Relaxed crystal structures

Hf2CCl2 (P-3m1), relaxed in r2SCAN:
{"group": "P-3m1", "cell": {"a": 3.395, "c": 9.236}, "sites": [["C", "1a", 0, 0, 0], ["Hf", "2d", "1/3", "2/3", 0.1258], ["Cl", "2d", "1/3", "2/3", 0.6814]]}

CaLaC4 (I41/amd), relaxed in r2SCAN:
{"group": "I4_1/amd", "origin": 1, "cell": {"a": 5.52, "c": 12.966}, "sites": [["La", "4a", 0, 0, 0], ["Ca", "4b", 0, 0, 0.5], ["C", "8e", 0, 0, 0.2055], ["C", "8e", 0, 0, 0.3035]]}

Y3CCl3 (I4132), relaxed in r2SCAN:
{"group": "I4_132", "cell": {"a": 10.642}, "sites": [["C", "8a", 0.125, 0.125, 0.125], ["Y", "24g", 0.125, 0.1073, 0.3573], ["Cl", "24h", 0.125, 0.3827, 0.8673]]}

BaC3F (P-3m1), relaxed in r2SCAN:
{"group": "P-3m1", "cell": {"a": 4.335, "c": 8.828}, "sites": [["C", "6g", 0.3335, 0, 0], ["Ba", "2d", "1/3", "2/3", 0.2936], ["F", "2d", "1/3", "2/3", 0.6002]]}

Ba2C6N (P-3m1), relaxed in r2SCAN:
{"group": "P-3m1", "cell": {"a": 4.278, "c": 8.523}, "sites": [["C", "6g", 0.3333, 0, 0], ["Ba", "2d", "1/3", "2/3", 0.3338], ["N", "1b", 0, 0, 0.5]]}

Ba3C6NF2 (R3m), relaxed in r2SCAN:
{"group": "R3m", "cell": {"a": 4.289, "c": 36.84}, "sites": [["C", "18c", 0.3333, 0.0001, 0], ["Ba", "3a", 0, 0, 0.4136], ["N", "3a", 0, 0, 0.1147], ["Ba", "3a", 0, 0, 0.8244], ["F", "3a", 0, 0, 0.5249], ["F", "3a", 0, 0, 0.9085], ["Ba", "3a", 0, 0, 0.5931]]}

Ba5C24F8 (P-3), relaxed in r2SCAN:
{"group": "P-3", "cell": {"a": 4.281, "c": 30.489}, "sites": [["C", "2c", 0, 0, 0.058], ["C", "2d", "1/3", "2/3", 0.058], ["C", "2d", "1/3", "2/3", 0.942], ["C", "6g", 0.3333, 0, 0.058], ["C", "6g", 0.3335, 0.0002, 0.1729], ["C", "6g", 0.6667, 0.0002, 0.1729], ["Ba", "2d", "1/3", "2/3", 0.74], ["Ba", "2d", "1/3", "2/3", 0.3802], ["Ba", "1b", 0, 0, 0.5], ["F", "2d", "1/3", "2/3", 0.6512], ["F", "2d", "1/3", "2/3", 0.2913], ["F", "2d", "1/3", "2/3", 0.4689], ["F", "2c", 0, 0, 0.4113]]}

BaLaC4 (I41/amd), relaxed in r2SCAN:
{"group": "I4_1/amd", "origin": 1, "cell": {"a": 5.85, "c": 13.76}, "sites": [["La", "4a", 0, 0, 0], ["Ba", "4b", 0, 0, 0.5], ["C", "8e", 0, 0, 0.1933], ["C", "8e", 0, 0, 0.2856]]}

BaLaC4 (C2/m), relaxed in r2SCAN:
{"group": "C2/m", "cell": {"a": 7.977, "b": 4.095, "c": 8.093, "beta": 117.44}, "sites": [["La", "2a", 0, 0, 0], ["Ba", "2d", 0, 0.5, 0.5], ["C", "4i", 0.7873, 0, 0.1781], ["C", "4i", 0.6915, 0, 0.2674]]}

SrLaC4 (C2/m), relaxed in r2SCAN:
{"group": "C2/m", "cell": {"a": 7.727, "b": 4.004, "c": 7.845, "beta": 117.9}, "sites": [["La", "2a", 0, 0, 0], ["Sr", "2d", 0, 0.5, 0.5], ["C", "4i", 0.7921, 0, 0.1924], ["C", "4i", 0.697, 0, 0.2879]]}

Ba5C24F8 (P-3), relaxed in r2SCAN:
{"group": "P-3", "cell": {"a": 4.273, "c": 31.246}, "sites": [["Ba", "1a", 0, 0, 0], ["C", "6g", 0.3331, 0, 0.0872], ["C", "6g", 0.6669, 0, 0.0872], ["C", "2c", 0, 0, 0.1992], ["C", "2d", "1/3", "2/3", 0.1991], ["C", "2d", "1/3", "2/3", 0.8011], ["C", "6g", 0.3336, 0.0002, 0.1991], ["F", "2d", "1/3", "2/3", 0.7027], ["Ba", "2c", 0, 0, 0.3249], ["F", "2d", "1/3", "2/3", 0.3557], ["F", "2c", 0, 0, 0.4105], ["Ba", "2d", "1/3", "2/3", 0.4414], ["F", "2d", "1/3", "2/3", 0.5282]]}

Ba5C24F8 (P3), relaxed in r2SCAN:
{"group": "P3", "cell": {"a": 4.273, "c": 31.149}, "sites": [["Ba", "1b", "1/3", "2/3", 0], ["C", "3d", 0.3333, -0.0003, 0.0874], ["C", "3d", 0.6664, -0.0003, 0.0874], ["C", "3d", 0.3333, -0.0003, 0.9125], ["C", "3d", 0.6664, -0.0003, 0.9125], ["C", "1a", 0, 0, 0.1995], ["C", "1b", "1/3", "2/3", 0.1995], ["C", "1c", "2/3", "1/3", 0.1995], ["C", "3d", 0.3333, 0, 0.1995], ["C", "3d", 0.3332, -0.0001, 0.3123], ["C", "3d", 0.6667, -0.0001, 0.3123], ["F", "1c", "2/3", "1/3", 0.409], ["Ba", "1a", 0, 0, 0.4358], ["F", "1b", "1/3", "2/3", 0.4671], ["F", "1a", 0, 0, 0.522], ["Ba", "1b", "1/3", "2/3", 0.5526], ["F", "1c", "2/3", "1/3", 0.5836], ["F", "1b", "1/3", "2/3", 0.6402], ["Ba", "1c", "2/3", "1/3", 0.6702], ["F", "1a", 0, 0, 0.7017], ["F", "1c", "2/3", "1/3", 0.7566], ["Ba", "1a", 0, 0, 0.7871], ["F", "1b", "1/3", "2/3", 0.8154]]}
